Relaxed crystal structures

CaCo12B6 (R-3m), relaxed in r2SCAN:
{"group": "R-3m", "cell": {"a": 9.36, "c": 7.39}, "sites": [["Ca", "3a", 0, 0, 0], ["Co", "18g", 0.368, 0, 0.5], ["Co", "18h", 0.0914, 0.9086, 0.3694], ["B", "18h", 0.1487, 0.8513, 0.6201]]}

LaMn12B6 (C2/m), relaxed in r2SCAN:
{"group": "C2/m", "cell": {"a": 7.755, "b": 9.817, "c": 6.283, "beta": 114.11}, "sites": [["La", "2a", 0, 0, 0], ["Mn", "4h", 0, 0.1334, 0.5], ["Mn", "4i", 0.469, 0, 0.2196], ["Mn", "8j", 0.1908, 0.3311, 0.1174], ["Mn", "8j", 0.1923, 0.3562, 0.5686], ["B", "4i", 0.2189, 0, 0.6265], ["B", "8j", 0.0153, 0.2614, 0.751]]}

LaMn12B6 (C2/m), no spin, relaxed in r2SCAN:
{"group": "C2/m", "cell": {"a": 7.444, "b": 9.71, "c": 5.641, "beta": 111.22}, "sites": [["La", "2a", 0, 0, 0], ["Mn", "4h", 0, 0.1307, 0.5], ["Mn", "4i", 0.4815, 0, 0.2206], ["Mn", "8j", 0.1982, 0.339, 0.1042], ["Mn", "8j", 0.1893, 0.3536, 0.5834], ["B", "4i", 0.2208, 0, 0.6216], ["B", "8j", -0.0008, 0.2658, 0.7571]]}

CoPd12B6 (R-3), relaxed in r2SCAN:
{"group": "R-3", "cell": {"a": 10.28, "c": 7.988}, "sites": [["Co", "3a", 0, 0, 0], ["Pd", "18f", 0.2518, 0.2402, 0.0938], ["Pd", "18f", 0.1287, 0.9483, 0.3585], ["B", "18f", 0.2255, 0.3375, 0.5211]]}

BaCo12B6 (R-3m), relaxed in r2SCAN:
{"group": "R-3m", "cell": {"a": 9.502, "c": 7.466}, "sites": [["Ba", "3a", 0, 0, 0], ["Co", "18g", 0.3655, 0, 0.5], ["Co", "18h", 0.0936, 0.9064, 0.3749], ["B", "18h", 0.1449, 0.8551, 0.6272]]}

LaMn12B6 (R-3m), relaxed in LDA:
{"group": "R-3m", "cell": {"a": 9.363, "c": 7.403}, "sites": [["La", "3a", 0, 0, 0], ["Mn", "18g", 0.3739, 0, 0.5], ["Mn", "18h", 0.0931, 0.9069, 0.3685], ["B", "18h", 0.1515, 0.8485, 0.6114]]}

ThMn12B6 (C2/m), relaxed in r2SCAN:
{"group": "C2/m", "cell": {"a": 7.702, "b": 9.779, "c": 6.261, "beta": 114.09}, "sites": [["Th", "2a", 0, 0, 0], ["Mn", "4h", 0, 0.1322, 0.5], ["Mn", "4i", 0.467, 0, 0.2167], ["Mn", "8j", 0.1915, 0.3299, 0.117], ["Mn", "8j", 0.1919, 0.357, 0.5688], ["B", "4i", 0.2213, 0, 0.6321], ["B", "8j", 0.0121, 0.2593, 0.7515]]}

LaCr12B6 (C2/m), relaxed in r2SCAN:
{"group": "C2/m", "cell": {"a": 7.672, "b": 9.892, "c": 5.851, "beta": 112.24}, "sites": [["La", "2a", 0, 0, 0], ["Cr", "4h", 0, 0.1268, 0.5], ["Cr", "4i", 0.4799, 0, 0.2402], ["Cr", "8j", 0.1943, 0.3489, 0.5884], ["Cr", "8j", 0.1973, 0.34, 0.1048], ["B", "4i", 0.2233, 0, 0.6189], ["B", "8j", 0.0015, 0.2632, 0.7589]]}

LaCr12B6 (R-3m), relaxed in PBEsol:
{"group": "R-3m", "cell": {"a": 9.661, "c": 7.584}, "sites": [["La", "3a", 0, 0, 0], ["Cr", "18g", 0.3758, 0, 0.5], ["Cr", "18h", 0.0887, 0.9113, 0.3651], ["B", "18h", 0.154, 0.846, 0.6061]]}
